Relaxed crystal structures

Mg3Sb2 (P-3m1), relaxed in r2SCAN:
{"group": "P-3m1", "cell": {"a": 4.567, "c": 7.244}, "sites": [["Mg", "1a", 0, 0, 0], ["Mg", "2d", "1/3", "2/3", 0.6336], ["Sb", "2d", "1/3", "2/3", 0.2288]]}

Mg3Sb2 (Ia-3), relaxed in r2SCAN:
{"group": "Ia-3", "cell": {"a": 13.312}, "sites": [["Mg", "48e", 0.1099, 0.1333, 0.6279], ["Sb", "8a", 0, 0, 0], ["Sb", "24d", 0.2664, 0, 0.25]]}

Be3As2 (P42/nmc), relaxed in r2SCAN:
{"group": "P4_2/nmc", "origin": 1, "cell": {"a": 7.466, "c": 10.645}, "sites": [["Be", "8g", 0, 0.2423, 0.1211], ["Be", "8g", 0, 0.2581, 0.3813], ["Be", "8g", 0, 0.2479, 0.6316], ["As", "4c", 0, 0, 0.2503], ["As", "4d", 0, 0.5, 0.2465], ["As", "8f", 0.2487, 0.2487, 0]]}

Mg3Sb2 (I-42d), relaxed in r2SCAN:
{"group": "I-42d", "cell": {"a": 6.733, "c": 13.006}, "sites": [["Mg", "4a", 0, 0, 0], ["Mg", "8c", 0, 0, 0.2597], ["Sb", "8d", 0.2372, 0.25, 0.125]]}

Ca3Sb2 (P-3m1), relaxed in r2SCANh:
{"group": "P-3m1", "cell": {"a": 5.116, "c": 7.502}, "sites": [["Ca", "1a", 0, 0, 0], ["Ca", "2d", "1/3", "2/3", 0.6593], ["Sb", "2d", "1/3", "2/3", 0.2246]]}

Ca3Sb2 (Pnma), relaxed in r2SCAN:
{"group": "Pnma", "cell": {"a": 8.078, "b": 4.63, "c": 17.257}, "sites": [["Ca", "4c", 0.0168, 0.25, 0.3926], ["Ca", "4c", 0.3644, 0.25, 0.5631], ["Ca", "4c", 0.1408, 0.25, 0.781], ["Sb", "4c", 0.7666, 0.25, 0.5457], ["Sb", "4c", 0.1531, 0.25, 0.199]]}

Mg3Bi2 (I-42d), relaxed in r2SCAN:
{"group": "I-42d", "cell": {"a": 6.859, "c": 13.338}, "sites": [["Mg", "4a", 0, 0, 0], ["Mg", "8c", 0, 0, 0.255], ["Bi", "8d", 0.2435, 0.25, 0.125]]}

Mg3Bi2 (P-3m1), relaxed in r2SCAN:
{"group": "P-3m1", "cell": {"a": 4.666, "c": 7.407}, "sites": [["Mg", "1a", 0, 0, 0], ["Mg", "2d", "1/3", "2/3", 0.6291], ["Bi", "2d", "1/3", "2/3", 0.2238]]}

Mg3Bi2 (P42/nmc), relaxed in r2SCAN:
{"group": "P4_2/nmc", "origin": 1, "cell": {"a": 9.586, "c": 13.641}, "sites": [["Mg", "8g", 0, 0.2388, 0.1167], ["Mg", "8g", 0, 0.2634, 0.3757], ["Mg", "8g", 0, 0.2453, 0.6299], ["Bi", "4c", 0, 0, 0.2494], ["Bi", "4d", 0, 0.5, 0.2404], ["Bi", "8f", 0.2515, 0.2515, 0]]}

Mg3Bi2 (P42/nmc), relaxed in r2SCAN:
{"group": "P4_2/nmc", "origin": 1, "cell": {"a": 4.786, "c": 13.657}, "sites": [["Mg", "2b", 0, 0, 0.5], ["Mg", "4c", 0, 0, 0.241], ["Bi", "4d", 0, 0.5, 0.1237]]}
